Relaxed structures from a DFT study of rutile TiO2 with 2 Sc for Ti and 1 O vacancy in 8 formula units; lowest arrangement found, (110) film clamped to the lattice of MoO2

They can include metastable forms, forms that only their symmetry keeps from distorting, and reference structures, such as a clean host or a free molecule. Many lattices were held, and may come from another functional. Learned potentials proposed many of the starting structures, and made any amorphous part.

A crystal, started in the rutile structure (Sc2Ti6O15), relaxed in PBEsol while clamped as a (110) film:
{"group": "Cm", "cell": {"a": 10.045, "b": 11.101, "c": 6.629, "beta": 131.19}, "sites": [["O", "2a", 0.0747, 0, 0.3267], ["O", "2a", 0.4252, 0, 0.68], ["O", "2a", 0.4298, 0.5, 0.6755], ["O", "4b", 0.0811, 0.2563, 0.3322], ["O", "4b", 0.236, 0.3831, 0.1911], ["O", "4b", 0.2391, 0.3845, 0.7907], ["O", "4b", 0.2431, 0.1194, 0.8016], ["O", "4b", 0.2465, 0.1175, 0.1928], ["O", "4b", 0.4253, 0.246, 0.6824], ["Sc", "4b", 0.3136, 0.2524, 0.0654], ["Ti", "2a", 0.1704, 0.5, 0.933], ["Ti", "2a", 0.177, 0, 0.9125], ["Ti", "4b", 0.2353, 0.1213, 0.4688], ["Ti", "4b", 0.2776, 0.3622, 0.54]]}

A crystal, started in the rutile structure (Sc2Ti6O15), relaxed in r2SCAN+rVV10 while clamped as a (110) film:
{"group": "Cm", "cell": {"a": 9.967, "b": 11.129, "c": 6.646, "beta": 131.7}, "sites": [["O", "2a", 0.0704, 0, 0.3221], ["O", "2a", 0.4264, 0, 0.6807], ["O", "2a", 0.4307, 0.5, 0.6778], ["O", "4b", 0.0793, 0.2555, 0.3309], ["O", "4b", 0.2362, 0.3834, 0.193], ["O", "4b", 0.2388, 0.3844, 0.789], ["O", "4b", 0.2444, 0.1187, 0.8012], ["O", "4b", 0.2468, 0.1171, 0.1942], ["O", "4b", 0.4296, 0.2463, 0.6853], ["Sc", "4b", 0.3072, 0.2522, 0.0592], ["Ti", "2a", 0.1744, 0.5, 0.9361], ["Ti", "2a", 0.1806, 0, 0.9172], ["Ti", "4b", 0.2346, 0.1211, 0.47], ["Ti", "4b", 0.2782, 0.3619, 0.5393]]}

A crystal, started in the rutile structure (Sc2Ti6O15), relaxed in LDA while clamped as a (110) film:
{"group": "Cm", "cell": {"a": 9.864, "b": 11.038, "c": 6.612, "beta": 131.92}, "sites": [["O", "2a", 0.0684, 0, 0.3208], ["O", "2a", 0.4267, 0, 0.681], ["O", "2a", 0.43, 0.5, 0.6752], ["O", "4b", 0.0782, 0.2562, 0.33], ["O", "4b", 0.237, 0.3832, 0.1945], ["O", "4b", 0.2403, 0.3845, 0.7903], ["O", "4b", 0.2442, 0.1189, 0.7998], ["O", "4b", 0.2457, 0.1168, 0.193], ["O", "4b", 0.4315, 0.2452, 0.6871], ["Sc", "4b", 0.3049, 0.2519, 0.0569], ["Ti", "2a", 0.177, 0.5, 0.9392], ["Ti", "2a", 0.181, 0, 0.9177], ["Ti", "4b", 0.2345, 0.1211, 0.4704], ["Ti", "4b", 0.2784, 0.3615, 0.54]]}
